Relaxed surfaces of CsSc12Te12Si2 (P2/m)

Miller indices refer to the conventional cell with roughly a = 7.1 Å, b = 4.1 Å, c = 49.2 Å, beta = 90.0°. A slab's termination, or an adsorbate's site, needn't be the most stable one. Unless it was free, the lattice is the bulk crystal's, which may come from another functional.

A (001) slab with Sc2Te4 beyond the crystal's formula (Cs2Sc26Si4Te28), relaxed in r2SCAN+rVV10:
60
Lattice="4.0962 0 0 0 7.0951 0 0 0 69.2527" pbc="T T F"
Te 2.048 1.183 8.166
Te 0 4.73 8.166
Sc 0 0 9.711
Sc 2.048 3.548 9.711
Te 0 2.366 11.62
Te 2.048 5.913 11.618
Sc 2.048 1.184 13.482
Sc 0 4.732 13.483
Si 0 0.001 14.896
Si 2.048 3.548 14.895
Sc 0 2.368 16.261
Sc 2.048 5.912 16.257
Te 2.048 1.177 18.155
Te 0 4.727 18.169
Sc 0 0 19.893
Sc 2.048 3.526 19.928
Te 0 2.321 21.596
Te 2.048 5.937 21.608
Sc 0 4.676 23.26
Te 2.048 3.4 24.903
Te 0 7.027 24.914
Sc 0 2.244 26.616
Sc 2.048 5.816 26.571
Te 2.048 1.068 28.342
Te 0 4.617 28.328
Sc 2.048 3.432 30.084
Sc 0 6.974 30.076
Te 0 2.248 31.744
Te 2.048 5.797 31.747
Cs 2.048 3.431 34.626
Cs 0 6.979 34.626
Te 2.048 1.065 37.506
Te 0 4.615 37.508
Sc 2.048 3.43 39.168
Sc 0 6.984 39.177
Te 0 2.246 40.925
Te 2.048 5.794 40.911
Sc 0 4.618 42.637
Sc 2.048 1.047 42.681
Te 2.048 3.462 44.35
Te 0 6.93 44.339
Sc 0 2.187 45.993
Te 2.048 0.926 47.644
Te 0 4.541 47.657
Sc 2.048 3.336 49.325
Sc 0 6.862 49.36
Te 0 2.135 51.084
Te 2.048 5.685 51.098
Sc 2.048 0.95 52.996
Sc 0 4.494 52.992
Si 2.048 3.314 54.358
Si 0 6.861 54.356
Sc 0 2.131 55.77
Sc 2.048 5.678 55.77
Te 2.048 0.949 57.634
Te 0 4.497 57.633
Sc 2.048 3.314 59.542
Sc 0 6.862 59.541
Te 0 2.132 61.087
Te 2.048 5.679 61.087

A (001) slab with Sc24Si4Te24 beyond the crystal's formula (Cs6Sc96Si16Te96), relaxed in r2SCAN+rVV10:
214
Lattice="7.0951 0 0 0 8.1924 0 0 0 115.2266" pbc="T T F"
Cs 0.112 0 8.36
Te 4.812 0 11.041
Te 1.304 2.071 11.045
Te 4.842 4.096 10.992
Te 1.304 6.122 11.045
Sc 3.677 2.079 12.633
Sc 0.075 4.096 12.643
Sc 3.677 6.113 12.633
Sc 0.114 0 12.665
Te 2.48 0 14.452
Te 6.023 2.045 14.454
Te 2.458 4.096 14.461
Te 6.023 6.147 14.454
Sc 4.835 0 16.2
Sc 1.28 2.043 16.249
Sc 4.839 4.096 16.193
Sc 1.28 6.149 16.249
Te 0.057 0 17.893
Te 3.697 2.049 17.905
Te 0.058 4.096 17.889
Te 3.697 6.143 17.905
Sc 2.417 0 19.531
Sc 2.414 4.096 19.529
Te 4.767 0 21.211
Te 1.155 2.048 21.196
Te 4.766 4.096 21.211
Te 1.155 6.145 21.196
Sc 7.088 0 22.911
Sc 3.562 2.048 22.876
Sc 7.087 4.096 22.91
Sc 3.562 6.144 22.876
Te 2.362 0 24.636
Te 5.913 2.048 24.648
Te 2.362 4.096 24.635
Te 5.913 6.144 24.648
Sc 4.723 0 26.538
Sc 1.18 2.048 26.542
Sc 4.723 4.096 26.537
Sc 1.18 6.144 26.542
Si 7.09 0 27.904
Si 3.544 2.048 27.905
Si 7.09 4.096 27.904
Si 3.544 6.144 27.905
Sc 2.36 0 29.263
Sc 5.908 2.048 29.264
Sc 2.36 4.096 29.262
Sc 5.908 6.144 29.264
Te 4.726 0 31.165
Te 1.179 2.048 31.166
Te 4.726 4.096 31.165
Te 1.179 6.144 31.166
Sc 7.092 0 32.891
Sc 3.544 2.048 32.891
Sc 7.092 4.096 32.891
Sc 3.544 6.144 32.891
Te 2.362 0 34.617
Te 5.909 2.048 34.616
Te 2.362 4.096 34.617
Te 5.909 6.144 34.616
Sc 4.727 0 36.519
Sc 1.179 2.048 36.517
Sc 4.727 4.096 36.519
Sc 1.179 6.144 36.517
Si 7.092 0 37.878
Si 3.544 2.048 37.876
Si 7.092 4.096 37.878
Si 3.544 6.144 37.876
Sc 2.364 0 39.244
Sc 5.907 2.048 39.24
Sc 2.364 4.096 39.244
Sc 5.907 6.144 39.24
Te 4.724 0 41.146
Te 1.174 2.048 41.133
Te 4.724 4.096 41.146
Te 1.174 6.144 41.133
Sc 7.092 0 42.871
Sc 3.523 2.048 42.905
Sc 7.092 4.096 42.871
Sc 3.523 6.144 42.905
Te 2.319 0 44.572
Te 5.933 2.048 44.585
Te 2.319 4.096 44.572
Te 5.933 6.144 44.585
Sc 4.674 0 46.241
Sc 4.674 4.096 46.241
Te 7.028 0 47.892
Te 3.4 2.048 47.883
Te 7.028 4.096 47.892
Te 3.4 6.144 47.883
Sc 2.243 0 49.596
Sc 5.816 2.048 49.55
Sc 2.243 4.096 49.596
Sc 5.816 6.144 49.55
Te 4.617 0 51.308
Te 1.068 2.048 51.323
Te 4.617 4.096 51.308
Te 1.068 6.144 51.323
Sc 6.974 0 53.058
Sc 3.433 2.048 53.067
Sc 6.974 4.096 53.058
Sc 3.433 6.144 53.067
Te 2.248 0 54.727
Te 5.797 2.048 54.73
Te 2.248 4.096 54.727
Te 5.797 6.144 54.73
Cs 6.979 0 57.613
Cs 3.431 2.048 57.613
Cs 6.979 4.096 57.613
Cs 3.431 6.144 57.613
Te 4.614 0 60.5
Te 1.065 2.048 60.497
Te 4.614 4.096 60.5
Te 1.065 6.144 60.497
Sc 6.983 0 62.168
Sc 3.429 2.048 62.16
Sc 6.983 4.096 62.168
Sc 3.429 6.144 62.16
Te 2.245 0 63.918
Te 5.794 2.048 63.903
Te 2.245 4.096 63.918
Te 5.794 6.144 63.903
Sc 4.619 0 65.63
Sc 4.619 4.096 65.63
Sc 1.046 2.048 65.676
Sc 1.046 6.144 65.676
Te 6.93 0 67.334
Te 3.463 2.048 67.343
Te 6.93 4.096 67.334
Te 3.463 6.144 67.343
Sc 2.188 0 68.986
Sc 2.188 4.096 68.985
Te 0.929 2.048 70.642
Te 0.929 6.144 70.642
Te 4.543 0 70.655
Te 4.543 4.096 70.655
Sc 3.339 2.048 72.322
Sc 3.339 6.144 72.322
Sc 6.865 0 72.356
Sc 6.865 4.096 72.356
Te 2.138 0 74.081
Te 5.689 2.048 74.094
Te 2.138 4.096 74.081
Te 5.689 6.144 74.094
Sc 4.499 0 75.982
Sc 0.955 2.048 75.987
Sc 4.499 4.096 75.982
Sc 0.955 6.144 75.987
Si 6.866 0 77.349
Si 6.866 4.096 77.349
Si 3.319 2.048 77.35
Si 3.319 6.144 77.35
Sc 2.135 0 78.708
Sc 5.683 2.048 78.709
Sc 2.135 4.096 78.708
Sc 5.683 6.144 78.709
Te 4.501 0 80.61
Te 0.953 2.048 80.611
Te 4.501 4.096 80.61
Te 0.953 6.144 80.611
Sc 6.866 0 82.336
Sc 3.318 2.048 82.336
Sc 6.866 4.096 82.336
Sc 3.318 6.144 82.336
Te 2.136 0 84.062
Te 5.684 2.048 84.061
Te 2.136 4.096 84.062
Te 5.684 6.144 84.061
Sc 4.502 0 85.964
Sc 0.954 2.048 85.963
Sc 4.502 4.096 85.964
Sc 0.954 6.144 85.963
Si 6.867 0 87.323
Si 3.319 2.048 87.322
Si 6.867 4.096 87.323
Si 3.319 6.144 87.322
Sc 2.139 0 88.689
Sc 5.683 2.048 88.685
Sc 2.14 4.096 88.689
Sc 5.683 6.144 88.685
Te 4.5 0 90.591
Te 0.949 2.048 90.578
Te 4.501 4.096 90.591
Te 0.949 6.144 90.578
Sc 6.869 0 92.316
Sc 6.87 4.096 92.317
Sc 3.3 2.048 92.35
Sc 3.3 6.144 92.35
Te 2.095 0 94.015
Te 5.707 2.048 94.03
Te 2.096 4.096 94.016
Te 5.707 6.145 94.03
Sc 4.445 0 95.696
Sc 4.449 4.096 95.698
Te 6.805 0 97.333
Te 3.165 2.049 97.322
Te 6.804 4.096 97.338
Te 3.165 6.143 97.322
Sc 2.027 0 99.027
Sc 5.582 2.043 98.977
Sc 2.023 4.096 99.034
Sc 5.582 6.149 98.977
Te 4.382 0 100.775
Te 0.84 2.045 100.773
Te 4.404 4.096 100.766
Te 0.84 6.147 100.773
Sc 6.748 0 102.562
Sc 3.186 2.079 102.593
Sc 6.787 4.096 102.584
Sc 3.186 6.113 102.593
Te 2.05 0 104.186
Te 5.558 2.071 104.182
Te 2.02 4.096 104.235
Te 5.558 6.122 104.182
Cs 6.75 0 106.867
